Relaxed surfaces of YNiSn (Pnma)

Miller indices refer to the conventional cell with roughly a = 7.1 Å, b = 4.4 Å, c = 7.7 Å. A slab's termination, or an adsorbate's site, needn't be the most stable one. Unless it was free, the lattice is the bulk crystal's, which may come from another functional.

A (101) slab with H added as an adsorbate (1 H, 16 Ni, 16 Sn and 16 Y atoms), relaxed in r2SCAN with the first 24 atoms held:
49
Lattice="8.8957 0 0 0 10.4652 0 0 0 23.7603" pbc="T T F"
Sn 3.336 5.041 6.537
Sn 7.784 5.041 6.537
Y 3.336 1.866 6.553
Y 7.784 1.866 6.553
Y 1.112 7.177 6.605
Y 5.56 7.177 6.605
Ni 1.112 10.376 7.03
Ni 5.56 10.376 7.03
Sn 3.336 9.276 7.273
Sn 7.784 9.276 7.273
Ni 1.112 4.152 7.427
Ni 5.56 4.152 7.427
Sn 1.112 1.852 8.627
Sn 5.56 1.852 8.627
Ni 3.336 7.019 8.601
Ni 7.784 7.019 8.601
Ni 3.336 0.813 9.458
Ni 7.784 0.813 9.458
Y 3.336 3.88 9.523
Y 7.784 3.88 9.523
Sn 1.112 6.029 9.484
Sn 5.56 6.029 9.484
Y 1.112 9.214 9.606
Y 5.56 9.214 9.606
Y 7.784 6.835 11.643
Y 1.103 1.715 11.745
Y 5.569 1.715 11.745
Y 3.336 6.827 11.651
Ni 1.127 4.775 11.802
Ni 5.544 4.775 11.802
Sn 3.336 10.026 11.769
Sn 7.784 10.022 11.776
Sn 7.784 3.775 12.593
Sn 3.336 3.711 12.694
Ni 1.107 9.019 12.657
Ni 5.565 9.019 12.657
Ni 3.336 1.385 13.812
Ni 7.784 1.446 13.785
Sn 1.091 6.744 13.933
Sn 5.581 6.744 13.933
Ni 3.336 5.682 14.232
Ni 7.784 5.605 14.482
Y 3.336 8.848 14.634
Sn 1.101 0.53 14.707
Sn 5.571 0.53 14.707
Y 7.784 8.834 14.654
Y 1.016 3.726 14.767
Y 5.656 3.726 14.767
H 7.784 4.505 15.613

A (101) slab with NH2 added as an adsorbate (2 H, 1 N, 16 Ni, 16 Sn and 16 Y atoms), relaxed in r2SCAN with the first 24 atoms held:
51
Lattice="8.8957 0 0 0 10.4652 0 0 0 23.7603" pbc="T T F"
Sn 3.336 5.041 6.537
Sn 7.784 5.041 6.537
Y 3.336 1.866 6.553
Y 7.784 1.866 6.553
Y 1.112 7.177 6.605
Y 5.56 7.177 6.605
Ni 1.112 10.376 7.03
Ni 5.56 10.376 7.03
Sn 3.336 9.276 7.273
Sn 7.784 9.276 7.273
Ni 1.112 4.152 7.427
Ni 5.56 4.152 7.427
Sn 1.112 1.852 8.627
Sn 5.56 1.852 8.627
Ni 3.336 7.019 8.601
Ni 7.784 7.019 8.601
Ni 3.336 0.813 9.458
Ni 7.784 0.813 9.458
Y 3.336 3.88 9.523
Y 7.784 3.88 9.523
Sn 1.112 6.029 9.484
Sn 5.56 6.029 9.484
Y 1.112 9.214 9.606
Y 5.56 9.214 9.606
Y 3.336 6.87 11.621
Y 7.784 6.801 11.658
Y 1.067 1.724 11.755
Y 5.605 1.724 11.755
Ni 1.085 4.763 11.78
Ni 5.587 4.763 11.78
Sn 3.336 10.046 11.757
Sn 7.784 10.001 11.771
Sn 3.336 3.705 12.533
Ni 1.117 9.011 12.643
Ni 5.555 9.011 12.643
Sn 7.784 3.759 12.845
Ni 3.336 1.397 13.773
Ni 7.784 1.363 13.812
Ni 3.336 5.747 14.017
Sn 1.087 6.755 13.97
Sn 5.585 6.755 13.97
Ni 7.784 5.726 14.385
Y 3.336 8.859 14.623
Sn 1.117 0.513 14.707
Sn 5.555 0.513 14.707
Y 7.784 8.853 14.658
Y 1.446 3.696 14.895
Y 5.225 3.696 14.895
N 3.336 3.792 16.371
H 3.336 3.001 17.016
H 3.336 4.627 16.956

A (101) slab with NH2 added as an adsorbate (2 H, 1 N, 16 Ni, 16 Sn and 16 Y atoms), relaxed in r2SCAN with the first 24 atoms held:
51
Lattice="8.8957 0 0 0 10.4652 0 0 0 23.7603" pbc="T T F"
Sn 3.336 5.041 6.537
Sn 7.784 5.041 6.537
Y 3.336 1.866 6.553
Y 7.784 1.866 6.553
Y 1.112 7.177 6.605
Y 5.56 7.177 6.605
Ni 1.112 10.376 7.03
Ni 5.56 10.376 7.03
Sn 3.336 9.276 7.273
Sn 7.784 9.276 7.273
Ni 1.112 4.152 7.427
Ni 5.56 4.152 7.427
Sn 1.112 1.852 8.627
Sn 5.56 1.852 8.627
Ni 3.336 7.019 8.601
Ni 7.784 7.019 8.601
Ni 3.336 0.813 9.458
Ni 7.784 0.813 9.458
Y 3.336 3.88 9.523
Y 7.784 3.88 9.523
Sn 1.112 6.029 9.484
Sn 5.56 6.029 9.484
Y 1.112 9.214 9.606
Y 5.56 9.214 9.606
Y 5.56 1.716 11.741
Ni 1.112 4.765 11.749
Y 3.346 6.833 11.659
Y 7.774 6.833 11.659
Y 1.112 1.681 11.822
Ni 5.56 4.746 11.799
Sn 3.341 10.027 11.752
Sn 7.779 10.027 11.752
Ni 1.112 8.896 12.477
Sn 3.31 3.735 12.661
Sn 7.81 3.735 12.66
Ni 5.56 9.025 12.659
Ni 3.336 1.386 13.8
Ni 7.783 1.386 13.8
Sn 1.112 6.794 13.988
Sn 5.56 6.813 14.033
Ni 3.345 5.701 14.23
Ni 7.775 5.701 14.228
Y 3.304 8.925 14.62
Y 7.816 8.925 14.62
Y 5.561 3.741 14.69
Sn 5.56 0.565 14.75
Sn 1.112 0.667 14.931
Y 1.111 3.782 14.859
N 1.103 2.322 16.622
H 0.283 2.119 17.186
H 1.911 2.124 17.204

A (101) slab (16 Ni, 16 Sn and 16 Y atoms), relaxed in r2SCAN with the first 24 atoms held:
48
Lattice="8.8957 0 0 0 10.4652 0 0 0 23.7603" pbc="T T F"
Sn 3.336 5.041 6.537
Sn 7.784 5.041 6.537
Y 3.336 1.866 6.553
Y 7.784 1.866 6.553
Y 1.112 7.177 6.605
Y 5.56 7.177 6.605
Ni 1.112 10.376 7.03
Ni 5.56 10.376 7.03
Sn 3.336 9.276 7.273
Sn 7.784 9.276 7.273
Ni 1.112 4.152 7.427
Ni 5.56 4.152 7.427
Sn 1.112 1.852 8.627
Sn 5.56 1.852 8.627
Ni 3.336 7.019 8.601
Ni 7.784 7.019 8.601
Ni 3.336 0.813 9.458
Ni 7.784 0.813 9.458
Y 3.336 3.88 9.523
Y 7.784 3.88 9.523
Sn 1.112 6.029 9.484
Sn 5.56 6.029 9.484
Y 1.112 9.214 9.606
Y 5.56 9.214 9.606
Y 3.336 6.839 11.649
Y 1.113 1.707 11.741
Y 5.558 1.707 11.741
Y 7.784 6.836 11.653
Ni 1.112 4.78 11.801
Ni 5.56 4.78 11.801
Sn 3.336 10.024 11.773
Sn 7.784 10.025 11.777
Sn 3.336 3.734 12.637
Sn 7.784 3.728 12.637
Ni 1.114 9.039 12.663
Ni 5.558 9.039 12.663
Ni 3.336 1.425 13.813
Ni 7.784 1.422 13.816
Sn 1.113 6.781 13.978
Sn 5.559 6.781 13.978
Ni 3.336 5.668 14.241
Ni 7.784 5.666 14.227
Sn 1.112 0.551 14.727
Sn 5.559 0.551 14.727
Y 1.115 3.733 14.711
Y 5.557 3.733 14.711
Y 3.336 8.878 14.657
Y 7.784 8.877 14.658
